Relaxed structures from a DFT study of the etch step *NbCl + *Cl → NbCl2(g) (the Nb is an adatom, and takes Cl from the terrace) on Nb(110) with 0.8 Cl per nm² on its terrace

They can include metastable forms and reference structures, such as a clean host or a free molecule. Learned potentials proposed many of the starting structures, and made any amorphous part.

A slab (2 Cl and 65 Nb atoms), relaxed in r2SCAN+rVV10 with the first 32 atoms held:
67
Lattice="11.4108 0 0 -3.8036 10.7582 0 0 0 22.5" pbc="T T F"
Nb 0.951 1.345 6
Nb 3.804 1.345 6
Nb 6.656 1.345 6
Nb 9.509 1.345 6
Nb 0 4.034 6
Nb 2.853 4.034 6
Nb 5.705 4.034 6
Nb 8.558 4.034 6
Nb -0.951 6.724 6
Nb 1.902 6.724 6
Nb 4.755 6.724 6
Nb 7.607 6.724 6
Nb -1.902 9.413 6
Nb 0.951 9.413 6
Nb 3.804 9.413 6
Nb 6.656 9.413 6
Nb 0 0 8.329
Nb 2.853 0 8.329
Nb 5.705 0 8.329
Nb 8.558 0 8.329
Nb -0.951 2.69 8.329
Nb 1.902 2.69 8.329
Nb 4.755 2.69 8.329
Nb 7.607 2.69 8.329
Nb -1.902 5.379 8.329
Nb 0.951 5.379 8.329
Nb 3.804 5.379 8.329
Nb 6.656 5.379 8.329
Nb -2.853 8.069 8.329
Nb 0 8.069 8.329
Nb 2.853 8.069 8.329
Nb 5.705 8.069 8.329
Nb 0.952 1.343 10.641
Nb 9.532 1.346 10.65
Nb 0.002 4.043 10.638
Nb 5.689 4.013 10.579
Nb 8.602 4.013 10.647
Nb 2.812 4.053 10.643
Nb -0.957 6.732 10.643
Nb 1.869 6.733 10.646
Nb -1.903 9.412 10.638
Nb 6.689 1.323 10.721
Nb 3.791 1.361 10.69
Nb 4.731 6.749 10.682
Nb 7.624 6.728 10.652
Nb 0.947 9.423 10.664
Nb 3.803 9.423 10.719
Nb 6.665 9.398 10.675
Nb 6.707 5.406 12.744
Nb 2.805 0.019 12.904
Nb -0.882 2.659 12.912
Nb 1.854 2.742 12.923
Nb 4.701 2.745 12.878
Nb -1.817 5.336 12.933
Nb 0.843 5.443 12.92
Nb 3.74 5.412 12.913
Nb -2.832 8.063 12.943
Nb -0.034 8.113 12.909
Nb -3.76 10.719 12.892
Nb 7.733 2.66 12.988
Nb 2.745 8.088 12.975
Nb 5.729 8.079 13.008
Nb 1.859 10.736 12.985
Nb 4.893 10.751 12.978
Nb 5.69 4.402 14.683
Cl 4.096 9.195 14.841
Cl 6.147 1.81 14.889

A slab (2 Cl and 65 Nb atoms), relaxed in r2SCAN+rVV10 with the first 32 atoms held:
67
Lattice="11.4108 0 0 -3.8036 10.7582 0 0 0 22.5" pbc="T T F"
Nb 0.951 1.345 6
Nb 3.804 1.345 6
Nb 6.656 1.345 6
Nb 9.509 1.345 6
Nb 0 4.034 6
Nb 2.853 4.034 6
Nb 5.705 4.034 6
Nb 8.558 4.034 6
Nb -0.951 6.724 6
Nb 1.902 6.724 6
Nb 4.755 6.724 6
Nb 7.607 6.724 6
Nb -1.902 9.413 6
Nb 0.951 9.413 6
Nb 3.804 9.413 6
Nb 6.656 9.413 6
Nb 0 0 8.329
Nb 2.853 0 8.329
Nb 5.705 0 8.329
Nb 8.558 0 8.329
Nb -0.951 2.69 8.329
Nb 1.902 2.69 8.329
Nb 4.755 2.69 8.329
Nb 7.607 2.69 8.329
Nb -1.902 5.379 8.329
Nb 0.951 5.379 8.329
Nb 3.804 5.379 8.329
Nb 6.656 5.379 8.329
Nb -2.853 8.069 8.329
Nb 0 8.069 8.329
Nb 2.853 8.069 8.329
Nb 5.705 8.069 8.329
Nb 0.004 4.048 10.631
Nb 5.709 4.055 10.585
Nb -0.96 6.725 10.638
Nb 4.723 6.759 10.641
Nb -1.895 9.408 10.634
Nb 0.944 9.416 10.635
Nb 3.791 9.395 10.616
Nb 0.962 1.329 10.671
Nb 3.802 1.328 10.653
Nb 6.699 1.319 10.685
Nb 9.526 1.335 10.72
Nb 8.575 3.999 10.73
Nb 2.825 4.052 10.653
Nb 1.875 6.74 10.669
Nb 7.597 6.725 10.692
Nb 6.668 9.415 10.672
Nb 4.717 2.651 12.753
Nb 1.881 2.707 12.933
Nb 0.863 5.413 12.923
Nb 3.72 5.439 12.933
Nb 6.564 5.423 12.868
Nb -2.832 8.104 12.915
Nb -0.045 8.076 12.907
Nb 5.646 8.089 12.908
Nb 2.76 8.162 12.928
Nb -3.706 10.694 12.949
Nb -0.96 10.708 12.949
Nb 1.955 10.7 12.912
Nb -0.781 2.706 12.958
Nb -1.856 5.358 12.957
Nb 4.756 10.629 12.952
Nb 7.635 2.62 13.08
Nb 5.344 3.944 14.689
Cl 9.54 1.323 14.78
Cl 7.929 4.49 14.898

A slab (2 Cl and 65 Nb atoms), relaxed in r2SCAN+rVV10 with the first 32 atoms held:
67
Lattice="11.4108 0 0 -3.8036 10.7582 0 0 0 22.5" pbc="T T F"
Nb 0.951 1.345 6
Nb 3.804 1.345 6
Nb 6.656 1.345 6
Nb 9.509 1.345 6
Nb 0 4.034 6
Nb 2.853 4.034 6
Nb 5.705 4.034 6
Nb 8.558 4.034 6
Nb -0.951 6.724 6
Nb 1.902 6.724 6
Nb 4.755 6.724 6
Nb 7.607 6.724 6
Nb -1.902 9.413 6
Nb 0.951 9.413 6
Nb 3.804 9.413 6
Nb 6.656 9.413 6
Nb 0 0 8.329
Nb 2.853 0 8.329
Nb 5.705 0 8.329
Nb 8.558 0 8.329
Nb -0.951 2.69 8.329
Nb 1.902 2.69 8.329
Nb 4.755 2.69 8.329
Nb 7.607 2.69 8.329
Nb -1.902 5.379 8.329
Nb 0.951 5.379 8.329
Nb 3.804 5.379 8.329
Nb 6.656 5.379 8.329
Nb -2.853 8.069 8.329
Nb 0 8.069 8.329
Nb 2.853 8.069 8.329
Nb 5.705 8.069 8.329
Nb 0.962 1.341 10.636
Nb 3.794 1.329 10.647
Nb 6.695 1.307 10.647
Nb -0.019 4.028 10.634
Nb 5.723 4.05 10.589
Nb -1.907 9.418 10.629
Nb 3.809 9.42 10.616
Nb 6.66 9.402 10.633
Nb 9.536 1.333 10.679
Nb 8.579 4.012 10.697
Nb 2.833 4.062 10.688
Nb -0.95 6.741 10.661
Nb 1.886 6.733 10.713
Nb 4.721 6.746 10.681
Nb 7.592 6.724 10.695
Nb 0.941 9.409 10.669
Nb 4.748 2.62 12.741
Nb -0.819 2.633 12.925
Nb 1.853 2.704 12.915
Nb -1.86 5.39 12.948
Nb 6.608 5.386 12.891
Nb -2.862 8.123 12.918
Nb -0.096 8.123 12.936
Nb 5.667 8.096 12.902
Nb -3.75 10.719 12.909
Nb -0.997 10.739 12.945
Nb 1.957 10.708 12.927
Nb 4.818 10.683 12.915
Nb 7.696 2.567 12.986
Nb 0.836 5.347 12.963
Nb 3.796 5.383 13.043
Nb 2.83 8.214 12.965
Nb 5.466 3.819 14.699
Cl 2.057 6.628 14.783
Cl 8.05 4.33 14.87

A slab (2 Cl and 65 Nb atoms, net moment 0.5 μB), relaxed in r2SCAN+rVV10 with the first 32 atoms held:
67
Lattice="11.4108 0 0 -3.8036 10.7582 0 0 0 22.5" pbc="T T F"
Nb 0.951 1.345 6
Nb 3.804 1.345 6
Nb 6.656 1.345 6
Nb 9.509 1.345 6
Nb 0 4.034 6
Nb 2.853 4.034 6
Nb 5.705 4.034 6
Nb 8.558 4.034 6
Nb -0.951 6.724 6
Nb 1.902 6.724 6
Nb 4.755 6.724 6
Nb 7.607 6.724 6
Nb -1.902 9.413 6
Nb 0.951 9.413 6
Nb 3.804 9.413 6
Nb 6.656 9.413 6
Nb 0 0 8.329
Nb 2.853 0 8.329
Nb 5.705 0 8.329
Nb 8.558 0 8.329
Nb -0.951 2.69 8.329
Nb 1.902 2.69 8.329
Nb 4.755 2.69 8.329
Nb 7.607 2.69 8.329
Nb -1.902 5.379 8.329
Nb 0.951 5.379 8.329
Nb 3.804 5.379 8.329
Nb 6.656 5.379 8.329
Nb -2.853 8.069 8.329
Nb 0 8.069 8.329
Nb 2.853 8.069 8.329
Nb 5.705 8.069 8.329
Nb 0.962 1.342 10.635
Nb 3.795 1.329 10.644
Nb 6.692 1.308 10.642
Nb -0.018 4.026 10.637
Nb 5.721 4.048 10.597
Nb -1.909 9.419 10.63
Nb 3.811 9.422 10.617
Nb 6.659 9.405 10.632
Nb 9.533 1.335 10.677
Nb 8.579 4.011 10.697
Nb 2.834 4.059 10.687
Nb -0.95 6.742 10.66
Nb 1.886 6.736 10.715
Nb 4.723 6.746 10.684
Nb 7.594 6.724 10.693
Nb 0.94 9.411 10.671
Nb 4.748 2.623 12.754
Nb -0.823 2.633 12.927
Nb 1.862 2.705 12.916
Nb -1.853 5.391 12.945
Nb 6.611 5.383 12.895
Nb -2.864 8.127 12.912
Nb -0.097 8.13 12.932
Nb 5.671 8.096 12.902
Nb -3.755 10.727 12.905
Nb -0.995 10.749 12.942
Nb 1.958 10.714 12.922
Nb 4.816 10.692 12.912
Nb 7.687 2.571 12.98
Nb 0.835 5.35 12.962
Nb 3.794 5.384 13.043
Nb 2.832 8.217 12.964
Nb 5.459 3.867 14.73
Cl 2.058 6.631 14.782
Cl 8.061 4.322 14.876

A molecule (2 Cl and 1 Nb atoms, net moment 3 μB), relaxed in r2SCAN+rVV10:
3
pbc="F F F"
Nb 0.026 -0.247 0.047
Cl 2.223 0.304 -0.331
Cl -2.249 -0.057 0.284

A slab (2 Cl and 65 Nb atoms, net moment 0.4 μB), relaxed in r2SCAN+rVV10 with the first 32 atoms held:
67
Lattice="11.4108 0 0 -3.8036 10.7582 0 0 0 22.5" pbc="T T F"
Nb 0.951 1.345 6
Nb 3.804 1.345 6
Nb 6.656 1.345 6
Nb 9.509 1.345 6
Nb 0 4.034 6
Nb 2.853 4.034 6
Nb 5.705 4.034 6
Nb 8.558 4.034 6
Nb -0.951 6.724 6
Nb 1.902 6.724 6
Nb 4.755 6.724 6
Nb 7.607 6.724 6
Nb -1.902 9.413 6
Nb 0.951 9.413 6
Nb 3.804 9.413 6
Nb 6.656 9.413 6
Nb 0 0 8.329
Nb 2.853 0 8.329
Nb 5.705 0 8.329
Nb 8.558 0 8.329
Nb -0.951 2.69 8.329
Nb 1.902 2.69 8.329
Nb 4.755 2.69 8.329
Nb 7.607 2.69 8.329
Nb -1.902 5.379 8.329
Nb 0.951 5.379 8.329
Nb 3.804 5.379 8.329
Nb 6.656 5.379 8.329
Nb -2.853 8.069 8.329
Nb 0 8.069 8.329
Nb 2.853 8.069 8.329
Nb 5.705 8.069 8.329
Nb 0.958 1.329 10.643
Nb 0.003 4.037 10.637
Nb 2.802 4.034 10.613
Nb 5.682 4.016 10.596
Nb 7.625 6.752 10.635
Nb -1.9 9.417 10.63
Nb 6.691 1.337 10.724
Nb 9.531 1.316 10.673
Nb 3.792 1.363 10.695
Nb 8.61 4.007 10.65
Nb -0.954 6.738 10.653
Nb 1.872 6.748 10.691
Nb 4.733 6.746 10.695
Nb 0.947 9.435 10.665
Nb 3.79 9.418 10.696
Nb 6.668 9.401 10.65
Nb 6.732 5.406 12.713
Nb 2.805 0.018 12.923
Nb -0.87 2.648 12.915
Nb 1.879 2.723 12.912
Nb 4.704 2.788 12.903
Nb -1.809 5.33 12.916
Nb 0.809 5.44 12.915
Nb 3.694 5.37 12.932
Nb -0.04 8.145 12.915
Nb 8.549 8.091 12.941
Nb -3.735 10.702 12.908
Nb 4.844 10.684 12.907
Nb 5.7 0.008 12.968
Nb 7.763 2.657 12.991
Nb 5.731 8.082 13.031
Nb 2.757 8.162 12.974
Nb 5.602 4.605 14.741
Cl 4.299 6.934 14.949
Cl 6.188 2.109 14.972

A slab (2 Cl and 65 Nb atoms, net moment 0.4 μB), relaxed in r2SCAN+rVV10 with the first 32 atoms held:
67
Lattice="11.4108 0 0 -3.8036 10.7582 0 0 0 22.5" pbc="T T F"
Nb 0.951 1.345 6
Nb 3.804 1.345 6
Nb 6.656 1.345 6
Nb 9.509 1.345 6
Nb 0 4.034 6
Nb 2.853 4.034 6
Nb 5.705 4.034 6
Nb 8.558 4.034 6
Nb -0.951 6.724 6
Nb 1.902 6.724 6
Nb 4.755 6.724 6
Nb 7.607 6.724 6
Nb -1.902 9.413 6
Nb 0.951 9.413 6
Nb 3.804 9.413 6
Nb 6.656 9.413 6
Nb 0 0 8.329
Nb 2.853 0 8.329
Nb 5.705 0 8.329
Nb 8.558 0 8.329
Nb -0.951 2.69 8.329
Nb 1.902 2.69 8.329
Nb 4.755 2.69 8.329
Nb 7.607 2.69 8.329
Nb -1.902 5.379 8.329
Nb 0.951 5.379 8.329
Nb 3.804 5.379 8.329
Nb 6.656 5.379 8.329
Nb -2.853 8.069 8.329
Nb 0 8.069 8.329
Nb 2.853 8.069 8.329
Nb 5.705 8.069 8.329
Nb 0.967 1.336 10.649
Nb 3.785 1.322 10.635
Nb 5.714 4.064 10.595
Nb 4.737 6.774 10.612
Nb -1.905 9.41 10.628
Nb 3.801 9.409 10.637
Nb 6.673 9.412 10.643
Nb 6.697 1.305 10.651
Nb 9.543 1.332 10.673
Nb -0.008 4.045 10.697
Nb 2.824 4.048 10.695
Nb 8.577 4.005 10.725
Nb -0.974 6.723 10.665
Nb 1.867 6.745 10.691
Nb 7.587 6.73 10.696
Nb 0.934 9.411 10.652
Nb 4.755 2.614 12.714
Nb 2.828 0.003 12.941
Nb -0.849 2.627 12.907
Nb 6.548 5.4 12.898
Nb 3.773 5.49 12.932
Nb -0.09 8.083 12.917
Nb 5.664 8.083 12.915
Nb 8.524 8.113 12.925
Nb 2.746 8.183 12.914
Nb -3.728 10.713 12.91
Nb 1.976 10.689 12.917
Nb 4.82 10.695 12.915
Nb 7.691 2.554 12.988
Nb 1.895 2.661 13.031
Nb 0.829 5.438 12.974
Nb 9.501 5.382 12.97
Nb 5.146 3.952 14.737
Cl 2.508 4.395 14.949
Cl 7.695 4.228 14.962

A slab (2 Cl and 65 Nb atoms), relaxed in r2SCAN+rVV10 with the first 32 atoms held:
67
Lattice="11.4108 0 0 -3.8036 10.7582 0 0 0 22.5" pbc="T T F"
Nb 0.951 1.345 6
Nb 3.804 1.345 6
Nb 6.656 1.345 6
Nb 9.509 1.345 6
Nb 0 4.034 6
Nb 2.853 4.034 6
Nb 5.705 4.034 6
Nb 8.558 4.034 6
Nb -0.951 6.724 6
Nb 1.902 6.724 6
Nb 4.755 6.724 6
Nb 7.607 6.724 6
Nb -1.902 9.413 6
Nb 0.951 9.413 6
Nb 3.804 9.413 6
Nb 6.656 9.413 6
Nb 0 0 8.329
Nb 2.853 0 8.329
Nb 5.705 0 8.329
Nb 8.558 0 8.329
Nb -0.951 2.69 8.329
Nb 1.902 2.69 8.329
Nb 4.755 2.69 8.329
Nb 7.607 2.69 8.329
Nb -1.902 5.379 8.329
Nb 0.951 5.379 8.329
Nb 3.804 5.379 8.329
Nb 6.656 5.379 8.329
Nb -2.853 8.069 8.329
Nb 0 8.069 8.329
Nb 2.853 8.069 8.329
Nb 5.705 8.069 8.329
Nb 3.76 1.304 10.613
Nb 5.736 4.068 10.61
Nb -1.911 9.429 10.643
Nb 6.707 1.306 10.659
Nb 0.945 1.352 10.676
Nb 9.52 1.351 10.676
Nb 0.006 4.03 10.691
Nb 2.834 4.046 10.653
Nb 8.573 4.012 10.714
Nb -0.955 6.713 10.656
Nb 1.875 6.745 10.674
Nb 4.756 6.745 10.654
Nb 7.591 6.722 10.677
Nb 0.945 9.417 10.661
Nb 3.813 9.403 10.657
Nb 6.669 9.414 10.654
Nb 4.738 2.575 12.664
Nb 2.816 0.027 12.94
Nb -0.929 2.66 12.936
Nb -1.873 5.373 12.884
Nb 0.88 5.418 12.904
Nb 3.819 5.406 12.887
Nb 5.727 8.036 12.904
Nb -0.058 8.092 12.898
Nb 2.785 8.149 12.92
Nb 8.533 8.085 12.888
Nb -3.751 10.75 12.9
Nb 1.997 10.664 12.928
Nb 4.812 10.735 12.911
Nb 6.559 5.363 12.98
Nb 7.641 2.612 13.053
Nb 1.914 2.701 13.127
Nb 4.655 3.585 14.821
Cl 7.073 4.091 15.201
Cl 2.414 3.03 15.633
